Relaxed structures: Fr2GeAs2

One point defect at a time was put into Fr2GeAs2: Ge-on-As antisite; Li interstitial. The perfect cell has 30 atoms. Its lattice was held, and the atoms relaxed.

Fr2GeAs2 (C2/c), relaxed in r2SCAN:
{"group": "C2/c", "cell": {"a": 10.284, "b": 14.978, "c": 6.674, "beta": 130.47}, "sites": [["As", "8f", 0.1567, 0.0904, 0.1565], ["Fr", "8f", 0.1704, 0.3538, 0.171], ["Ge", "4e", 0, 0.0002, 0.25]]}

Fr2GeAs2 (C2/c), relaxed in r2SCAN+D3(BJ)-ATM:
{"group": "C2/c", "cell": {"a": 10.198, "b": 14.838, "c": 6.642, "beta": 130.64}, "sites": [["As", "8f", 0.1589, 0.091, 0.1587], ["Fr", "8f", 0.1689, 0.353, 0.1696], ["Ge", "4e", 0, 0.0002, 0.25]]}

A neutral Ge-on-As antisite in Fr2GeAs2 (C2/c), 30-atom cell, spin-polarized, relaxed in r2SCAN:
30
Lattice="3.9119 -7.4891 -3.3371 3.9119 7.4891 -3.3371 7.8238 0 13.3486" pbc="T T T"
Ge 7.842 -0.018 -5.003
Fr 5.206 2.139 -3.362
As 6.584 -1.366 -3.332
Ge 7.845 0.001 -1.673
Ge 5.214 -6.115 -0.006
Fr 5.258 -2.146 -0.01
As 1.216 -1.389 -0.016
As 9.057 -1.337 0.023
As 6.592 1.357 -0.005
Fr 2.574 2.192 -0.044
Fr 6.464 5.241 0
Ge 7.822 0.019 1.677
As 6.577 -1.324 3.339
Fr 5.29 2.257 3.337
Fr 9.144 5.315 3.33
Fr 6.5 -5.27 3.396
Fr 10.398 -2.179 3.357
As 9.053 1.359 3.35
Ge 7.815 0.008 5.012
Fr 9.171 -5.29 6.679
Fr 13.077 -2.203 6.675
As 9.041 -1.355 6.67
As 14.41 1.322 6.67
As 6.596 1.364 6.681
Fr 10.391 2.194 6.677
As 10.495 6.135 6.66
Ge 7.818 -0.003 8.337
Fr 10.395 -2.217 10.01
As 9.051 1.333 10.01
Ge 7.818 -0.024 11.674

A neutral Ge-on-As antisite in Fr2GeAs2 (C2/c), 30-atom cell, spin-polarized, relaxed in PBEsol:
30
Lattice="3.8313 -7.3616 -3.3066 3.8313 7.3616 -3.3066 7.6626 0 13.2264" pbc="T T T"
Ge 7.681 -0.014 -4.95
As 6.413 -1.37 -3.302
Fr 5.11 2.102 -3.33
Ge 7.685 0 -1.666
Ge 5.138 -5.978 -0.005
Fr 5.16 -2.104 -0.014
As 1.216 -1.396 -0.013
As 8.896 -1.348 0.023
As 6.425 1.358 -0.007
Fr 2.512 2.149 -0.039
Fr 6.325 5.16 0
Ge 7.661 0.018 1.662
Fr 10.177 -2.136 3.328
As 6.415 -1.338 3.308
As 8.899 1.371 3.318
Fr 5.19 2.208 3.304
Fr 8.966 5.23 3.298
Fr 6.355 -5.19 3.363
Ge 7.656 0.008 4.962
Fr 8.988 -5.206 6.614
Fr 12.817 -2.157 6.613
As 8.882 -1.363 6.61
As 14.082 1.327 6.61
As 6.434 1.373 6.618
Fr 10.171 2.149 6.621
As 10.246 5.997 6.597
Ge 7.658 0 8.265
Fr 10.174 -2.171 9.921
As 8.892 1.348 9.923
Ge 7.655 -0.026 11.568

A neutral Ge-on-As antisite in Fr2GeAs2 (C2/c), 30-atom cell, spin-polarized, relaxed in r2SCAN+D3(BJ)-ATM:
30
Lattice="3.8692 -7.4188 -3.3209 3.8692 7.4188 -3.3209 7.7383 0 13.2837" pbc="T T T"
Ge 7.757 -0.02 -4.979
As 6.496 -1.362 -3.315
Fr 5.139 2.129 -3.345
Ge 7.758 0 -1.666
Ge 5.174 -6.048 -0.006
Fr 5.185 -2.135 -0.009
As 1.218 -1.386 -0.016
As 8.973 -1.332 0.023
As 6.506 1.353 -0.005
Fr 2.562 2.18 -0.043
Fr 6.408 5.188 0
Ge 7.736 0.021 1.67
Fr 10.297 -2.17 3.339
As 6.486 -1.321 3.322
As 8.973 1.359 3.334
Fr 5.219 2.246 3.322
Fr 9.03 5.254 3.314
Fr 6.444 -5.211 3.378
Ge 7.729 0.008 4.985
Fr 9.058 -5.231 6.649
Fr 12.919 -2.193 6.643
As 8.957 -1.353 6.637
As 14.239 1.317 6.638
As 6.508 1.36 6.649
Fr 10.291 2.183 6.644
As 10.361 6.065 6.628
Ge 7.732 -0.003 8.299
Fr 10.294 -2.206 9.959
As 8.97 1.333 9.962
Ge 7.733 -0.024 11.616

A neutral Li interstitial in Fr2GeAs2 (C2/c), 30-atom cell, relaxed in r2SCAN:
{"group": "C2", "cell": {"a": 10.284, "b": 14.978, "c": 15.472, "beta": 100.09}, "sites": [["As", "4c", 0.0108, 0.3318, 0.6383], ["As", "4c", 0.0318, 0.0075, 0.1343], ["As", "4c", 0.118, 0.8324, 0.6827], ["As", "4c", 0.1611, 0.5061, 0.2051], ["As", "4c", 0.1804, 0.8237, 0.9603], ["As", "4c", 0.2365, 0.4939, 0.4857], ["Fr", "4c", 0.0196, 0.0831, 0.6573], ["Fr", "4c", 0.042, 0.2742, 0.1415], ["Fr", "4c", 0.1202, 0.564, 0.6912], ["Fr", "4c", 0.1502, 0.7739, 0.1941], ["Fr", "4c", 0.1969, 0.5605, 0.9784], ["Fr", "4c", 0.2243, 0.7452, 0.4718], ["Ge", "2a", 0, 0.9152, 0], ["Ge", "2b", 0, 0.4209, 0.5], ["Ge", "4c", 0.1504, 0.9169, 0.8254], ["Ge", "4c", 0.1872, 0.4179, 0.3437], ["Li", "2b", 0, 0.9183, 0.5]]}

A neutral Li interstitial in Fr2GeAs2 (C2/c), 30-atom cell, relaxed in PBEsol:
{"group": "C2", "cell": {"a": 10.122, "b": 14.723, "c": 15.286, "beta": 100.71}, "sites": [["As", "4c", 0.0178, 0.3294, 0.6408], ["As", "4c", 0.0335, 0.0114, 0.1358], ["As", "4c", 0.1165, 0.8313, 0.6795], ["As", "4c", 0.1569, 0.5088, 0.2036], ["As", "4c", 0.1834, 0.8221, 0.9615], ["As", "4c", 0.2264, 0.4951, 0.4875], ["Fr", "4c", 0.0224, 0.0813, 0.6573], ["Fr", "4c", 0.0421, 0.2753, 0.1419], ["Fr", "4c", 0.1216, 0.5646, 0.6929], ["Fr", "4c", 0.1481, 0.7746, 0.193], ["Fr", "4c", 0.1974, 0.5607, 0.979], ["Fr", "4c", 0.2252, 0.7448, 0.4728], ["Ge", "2a", 0, 0.9163, 0], ["Ge", "2b", 0, 0.4171, 0.5], ["Ge", "4c", 0.1506, 0.9174, 0.8251], ["Ge", "4c", 0.1833, 0.4179, 0.3427], ["Li", "2b", 0, 0.9138, 0.5]]}

A neutral Li interstitial in Fr2GeAs2 (C2/c), 30-atom cell, relaxed in r2SCAN+D3(BJ)-ATM:
{"group": "C2", "cell": {"a": 10.198, "b": 14.838, "c": 15.373, "beta": 100.42}, "sites": [["As", "4c", 0.013, 0.3312, 0.639], ["As", "4c", 0.0327, 0.0084, 0.135], ["As", "4c", 0.1173, 0.8318, 0.682], ["As", "4c", 0.1587, 0.5068, 0.2042], ["As", "4c", 0.1823, 0.8231, 0.9612], ["As", "4c", 0.237, 0.4946, 0.4864], ["Fr", "4c", 0.0207, 0.0837, 0.6569], ["Fr", "4c", 0.0402, 0.2734, 0.1409], ["Fr", "4c", 0.1222, 0.5646, 0.6916], ["Fr", "4c", 0.15, 0.7728, 0.1942], ["Fr", "4c", 0.1955, 0.5611, 0.9773], ["Fr", "4c", 0.2227, 0.7448, 0.4712], ["Ge", "2a", 0, 0.9152, 0], ["Ge", "2b", 0, 0.4209, 0.5], ["Ge", "4c", 0.151, 0.9169, 0.8255], ["Ge", "4c", 0.1864, 0.418, 0.3436], ["Li", "2b", 0, 0.918, 0.5]]}
